Relaxed structures: Fm-3m Au(110) on P4mm BaTiO3(100)

4 cells of Au(110) on 3 of BaTiO3(100), with [001] along [001]; the film is strained by +2.6% and −1.8% in the plane and −0.3% along its normal. The learned potential PET-MAD placed the film on the substrate, for up to three pairs of terminations. DFT then relaxed up to 6 Å on each side of the interface, with the rest of the substrate held and the rest of the film rigid, and the same atoms of each slab alone.

The interface (Au32Ba15O45Ti15), relaxed in r2SCAN+rVV10:
107
Lattice="0 4.0379 0 -11.9285 0 0 0 0 44.8" pbc="T T F"
O -11.832 1.929 7.213
O -7.856 1.929 7.213
O -3.88 1.929 7.213
O -9.893 3.887 7.235
O -5.917 3.887 7.235
O -1.941 3.887 7.235
Ti -10.016 2.096 7.345
Ti -6.04 2.096 7.345
Ti -2.064 2.096 7.345
Ba -7.971 0.009 9.146
Ba -3.995 0.009 9.146
Ba -0.019 0.009 9.146
O -9.918 1.966 9.225
O -5.942 1.966 9.225
O -1.965 1.966 9.225
O -11.88 1.962 11.213
O -7.904 1.962 11.213
O -3.928 1.962 11.213
Ti -10.009 2.101 11.23
Ti -6.033 2.101 11.23
Ti -2.057 2.101 11.23
O -9.921 3.935 11.215
O -5.945 3.935 11.215
O -1.969 3.935 11.215
Ba -7.952 0.013 13.199
Ba -3.976 0.013 13.199
Ba 0 0.013 13.199
O -9.94 1.974 13.199
O -5.964 1.974 13.199
O -1.988 1.974 13.199
O -7.952 1.974 15.187
O -3.976 1.974 15.187
O 0 1.974 15.187
Ti -9.94 2.087 15.187
Ti -5.964 2.087 15.187
Ti -1.988 2.087 15.187
O -9.94 3.953 15.187
O -5.964 3.953 15.187
O -1.988 3.953 15.187
Ba -7.952 0.013 17.175
Ba -3.976 0.013 17.175
Ba 0 0.013 17.175
O -9.94 1.974 17.175
O -5.964 1.974 17.175
O -1.988 1.974 17.175
O -7.952 1.974 19.163
O -3.976 1.974 19.163
O 0 1.974 19.163
Ti -9.94 2.087 19.163
Ti -5.964 2.087 19.163
Ti -1.988 2.087 19.163
O -9.94 3.953 19.163
O -5.964 3.953 19.163
O -1.988 3.953 19.163
Ba -11.908 0.012 21.137
Ba -7.967 0.012 21.14
Ba -3.978 0.013 21.137
O -9.939 1.971 21.122
O -5.962 1.976 21.158
O -1.993 1.976 21.155
O -3.976 1.976 23.138
Ti -1.98 2.083 23.14
O -9.939 3.962 23.146
O -7.937 1.975 23.168
O -0.02 1.976 23.151
Ti -9.936 2.078 23.192
Ti -5.963 2.085 23.152
O -5.967 3.959 23.165
O -1.987 3.961 23.157
O -9.955 1.964 25.045
Ba -7.948 0.015 25.102
Ba -3.97 0.006 25.052
Ba -0.01 0.011 25.084
O -5.924 1.974 25.121
O -2.01 1.976 25.114
Au -5.535 2.025 27.413
Au -2.244 2.024 27.391
Au -11.223 2.028 27.71
Au -8.411 2.029 27.763
Au -3.875 0.004 28.634
Au -0.889 0.006 28.839
Au -6.839 0.007 28.9
Au -9.836 0.009 29.05
Au -5.292 2.026 30.243
Au -2.421 2.026 30.212
Au -11.394 2.028 30.486
Au -8.282 2.028 30.521
Au -6.747 0.009 31.819
Au -3.854 0.009 31.755
Au -0.98 0.009 31.803
Au -9.843 0.009 31.866
Au -11.319 2.028 33.289
Au -8.337 2.028 33.289
Au -5.355 2.028 33.289
Au -2.373 2.028 33.289
Au -9.826 0.007 34.701
Au -6.844 0.007 34.701
Au -3.862 0.007 34.701
Au -0.879 0.007 34.701
Au -11.317 2.024 36.274
Au -8.335 2.024 36.274
Au -5.352 2.024 36.274
Au -2.37 2.024 36.274
Au -9.824 0.005 37.534
Au -6.842 0.005 37.534
Au -3.86 0.005 37.534
Au -0.878 0.005 37.534

The strained slab of Fm-3m Au(110) alone (Au32), relaxed in r2SCAN+rVV10:
32
Lattice="0 4.0379 0 -11.9285 0 0 0 0 23.04" pbc="T T F"
Au -11.31 2.035 6.543
Au -8.328 2.035 6.543
Au -5.346 2.035 6.543
Au -2.364 2.035 6.543
Au -9.819 0.017 7.802
Au -6.837 0.017 7.802
Au -3.855 0.017 7.802
Au -0.873 0.017 7.802
Au -11.312 2.036 9.371
Au -8.33 2.036 9.371
Au -5.347 2.036 9.371
Au -2.365 2.036 9.371
Au -9.821 0.017 10.765
Au -6.839 0.017 10.765
Au -3.857 0.017 10.765
Au -0.875 0.017 10.765
Au -11.312 2.036 12.258
Au -8.33 2.036 12.258
Au -5.348 2.036 12.258
Au -2.366 2.036 12.258
Au -9.819 0.015 13.67
Au -6.837 0.015 13.67
Au -3.855 0.015 13.67
Au -0.873 0.015 13.67
Au -11.31 2.032 15.242
Au -8.328 2.032 15.242
Au -5.346 2.032 15.242
Au -2.364 2.032 15.242
Au -9.818 0.013 16.502
Au -6.836 0.013 16.502
Au -3.854 0.013 16.502
Au -0.872 0.013 16.502

The interface (Au32Ba15O45Ti15), relaxed in r2SCAN+rVV10:
107
Lattice="0 4.0379 0 -11.9285 0 0 0 0 43.2" pbc="T T F"
Ba -11.919 0.02 6.644
Ba -7.943 0.02 6.644
Ba -3.966 0.02 6.644
O -9.947 1.968 6.599
O -5.971 1.968 6.599
O -1.995 1.968 6.599
O -7.961 1.98 8.509
O -3.985 1.98 8.509
O -0.009 1.98 8.509
Ti -9.925 2.074 8.492
Ti -5.949 2.074 8.492
Ti -1.972 2.074 8.492
O -9.943 3.969 8.502
O -5.966 3.969 8.502
O -1.99 3.969 8.502
Ba -11.925 0.014 10.549
Ba -7.949 0.014 10.549
Ba -3.973 0.014 10.549
O -9.943 1.972 10.539
O -5.966 1.972 10.539
O -1.99 1.972 10.539
O -7.952 1.974 12.509
O -3.976 1.974 12.509
O 0 1.974 12.509
Ti -9.94 2.087 12.509
Ti -5.964 2.087 12.509
Ti -1.988 2.087 12.509
O -9.94 3.953 12.509
O -5.964 3.953 12.509
O -1.988 3.953 12.509
Ba -7.952 0.013 14.498
Ba -3.976 0.013 14.498
Ba 0 0.013 14.498
O -9.94 1.974 14.498
O -5.964 1.974 14.498
O -1.988 1.974 14.498
O -7.952 1.974 16.486
O -3.976 1.974 16.486
O 0 1.974 16.486
Ti -9.94 2.087 16.486
Ti -5.964 2.087 16.486
Ti -1.988 2.087 16.486
O -9.94 3.953 16.486
O -5.964 3.953 16.486
O -1.988 3.953 16.486
Ba -7.952 0.013 18.474
Ba -3.976 0.013 18.474
Ba 0 0.013 18.474
O -9.94 1.974 18.474
O -5.964 1.974 18.474
O -1.988 1.974 18.474
Ti -9.994 2.091 20.445
Ti -6.017 2.092 20.441
Ti -2.034 2.094 20.442
O -11.892 1.961 20.462
O -7.918 1.963 20.46
O -3.937 1.966 20.464
O -9.929 3.937 20.464
O -5.952 3.94 20.457
O -1.97 3.94 20.462
Ba -7.97 0.001 22.483
Ba -3.997 0.006 22.477
Ba -0.018 0.003 22.507
O -9.922 1.954 22.461
O -5.951 1.966 22.452
O -1.944 1.967 22.46
O -7.875 1.938 24.42
O -3.909 1.966 24.359
Ti -10.007 2.088 24.363
Ti -6.048 2.081 24.354
Ti -2.104 2.083 24.355
O -9.887 3.902 24.391
O -5.916 3.927 24.41
O -1.981 3.93 24.421
O -11.838 1.923 24.467
Au -8.554 0.476 26.641
Au -5.552 0.436 26.654
Au -2.517 0.427 26.677
Au -11.507 0.477 26.653
Au -7.047 2.447 27.917
Au -4.047 2.413 27.899
Au -10.014 2.493 27.923
Au -1.052 2.452 27.96
Au -5.534 0.394 29.436
Au -11.5 0.412 29.465
Au -8.509 0.412 29.456
Au -2.576 0.397 29.458
Au -10.006 2.42 30.872
Au -7.025 2.42 30.876
Au -4.054 2.417 30.88
Au -1.069 2.419 30.884
Au -11.502 0.4 32.347
Au -8.52 0.4 32.347
Au -5.538 0.4 32.347
Au -2.556 0.4 32.347
Au -10.009 2.417 33.759
Au -7.027 2.417 33.759
Au -4.045 2.417 33.759
Au -1.063 2.417 33.759
Au -11.5 0.396 35.331
Au -8.518 0.396 35.331
Au -5.536 0.396 35.331
Au -2.554 0.396 35.331
Au -10.008 2.415 36.591
Au -7.026 2.415 36.591
Au -4.043 2.415 36.591
Au -1.061 2.415 36.591
